Relaxed point defects in Nb42Ge23Hf7 (Pm)

Each is one defect in a periodic cell, named by the atoms that it adds and removes. Nearby atoms may have rearranged, and its site needn't be the most stable one. Unless it was free, the lattice is the bulk crystal's, which may come from another functional.

One Nb vacancy (Ge46Hf14Nb83), relaxed in r2SCAN:
143
Lattice="0 13.9274 0 -7.2245 0 12.5271 21.6873 0 -12.5192" pbc="T T T"
Nb 21.664 6.878 -12.504
Nb 20.859 1.517 -11.153
Nb 20.716 12.229 -10.949
Nb 20.645 5.177 -10.763
Nb 20.702 8.746 -10.834
Ge 18.131 1.87 -10.436
Nb 19.316 6.962 -8.935
Nb 19.346 13.895 -8.877
Ge 14.457 8.594 -8.335
Nb 17.125 1.732 -7.956
Nb 17.125 5.195 -7.928
Nb 17.114 8.726 -7.932
Nb 17.102 12.193 -7.933
Nb 15.167 3.471 -6.493
Nb 15.155 10.457 -6.462
Ge 18.042 0.003 -6.261
Ge 10.853 3.446 -6.257
Nb 12.76 5.241 -6.252
Ge 18.06 6.965 -6.297
Ge 18.097 10.462 -6.297
Nb 12.786 1.69 -6.239
Nb 12.77 8.681 -6.208
Ge 10.859 10.457 -6.217
Nb 12.784 12.223 -6.193
Nb 15.182 0.002 -6.089
Nb 15.227 6.964 -6.125
Nb 9.889 1.704 -4.579
Nb 9.879 5.231 -4.61
Nb 9.906 8.689 -4.564
Nb 17.12 12.143 -4.626
Nb 9.924 12.217 -4.531
Ge 14.551 5.104 -4.235
Ge 14.555 8.802 -4.195
Ge 14.474 1.852 -4.145
Ge 14.471 12.123 -4.076
Nb 12.437 0.04 -3.868
Nb 12.564 6.945 -3.927
Hf 12.221 3.507 -3.724
Hf 12.295 10.435 -3.658
Hf 15.954 0.029 -2.667
Nb 8.486 6.958 -2.652
Hf 15.941 6.948 -2.642
Nb 8.511 13.924 -2.646
Nb 8.831 3.467 -2.489
Nb 8.908 10.458 -2.438
Ge 10.873 1.665 -2.101
Ge 10.795 5.306 -2.104
Ge 3.664 8.624 -2.106
Ge 10.852 8.624 -2.06
Ge 3.653 12.257 -2.093
Ge 3.625 1.673 -2.036
Ge 11 12.264 -2.05
Nb 6.282 1.703 -1.7
Nb 6.306 5.232 -1.699
Nb 13.463 5.234 -1.743
Nb 13.501 8.561 -1.682
Nb 6.313 8.698 -1.701
Nb 6.301 12.207 -1.699
Nb 13.542 1.708 -1.503
Nb 13.769 12.786 -1.12
Nb 11.486 3.481 -0.183
Nb 1.636 1.539 -0.072
Hf 4.326 3.49 -0.064
Hf 4.336 10.434 -0.081
Ge 14.387 10.435 -0.096
Nb 1.798 12.262 -0.08
Ge 7.256 0.002 -0.018
Nb 9.127 1.802 0.004
Ge 7.178 3.461 -0.027
Ge 0.011 3.604 0.019
Nb 2.001 5.235 -0.018
Nb 9.085 5.173 -0.033
Ge 7.219 6.965 -0.02
Nb 1.895 8.715 -0.026
Nb 9.102 8.745 -0.035
Ge 7.196 10.455 -0.019
Nb 11.536 10.457 -0.041
Nb 9.129 12.141 -0.044
Hf 11.389 0.021 0.133
Hf 11.435 6.953 0.107
Nb 4.366 13.896 0.142
Nb 4.338 6.963 0.178
Nb 6.304 5.241 1.648
Nb 6.295 12.22 1.65
Nb 6.267 1.691 1.65
Nb 6.303 8.678 1.658
Ge 3.561 1.77 2.007
Ge 10.746 5.105 2.07
Ge 3.632 5.166 2.121
Ge 3.62 8.763 2.095
Ge 10.784 8.818 2.074
Ge 3.607 12.107 2.058
Ge 10.815 12.071 2.1
Nb 8.794 0.008 2.447
Nb 8.777 6.977 2.431
Hf 1.536 13.868 2.509
Nb 1.42 3.458 2.596
Nb 8.469 3.473 2.607
Hf 1.529 6.969 2.551
Nb 1.373 10.436 2.599
Nb 8.475 10.455 2.63
Nb 4.897 6.973 3.698
Nb 4.877 13.924 3.677
Nb -2.08 3.511 3.802
Hf 5.15 3.462 3.793
Nb -2.02 10.426 3.828
Hf 5.16 10.451 3.823
Ge -0.077 1.664 4.061
Ge 7.235 1.614 4.165
Ge 0.006 5.289 4.209
Ge 7.234 5.335 4.171
Ge -0.011 8.626 4.205
Ge -0.029 12.238 4.161
Ge 7.213 12.317 4.186
Nb 2.648 1.72 4.589
Nb 2.671 5.206 4.632
Nb 2.677 8.719 4.631
Nb 2.674 12.176 4.618
Hf 0.727 3.447 6.145
Nb -1.694 1.678 6.221
Ge -3.569 3.449 6.221
Hf 0.757 10.454 6.169
Nb -1.72 12.228 6.247
Nb -1.724 5.247 6.251
Ge 3.607 6.968 6.272
Nb -1.723 8.68 6.253
Ge 3.606 13.922 6.269
Nb 0.713 6.96 6.431
Nb 0.701 13.924 6.404
Nb -4.539 1.787 7.912
Nb -4.504 5.172 7.869
Nb -4.505 8.746 7.888
Ge -0.01 1.797 8.327
Ge -0.009 5.124 8.321
Ge 0.003 8.793 8.324
Ge 0.007 12.118 8.324
Nb -1.986 6.964 8.652
Nb -2.002 13.923 8.661
Nb -2.263 3.46 8.866
Nb -2.263 10.447 8.861
Nb -5.589 3.479 10.066
Nb -5.573 10.448 10.074
Ge -3.55 5.289 10.394
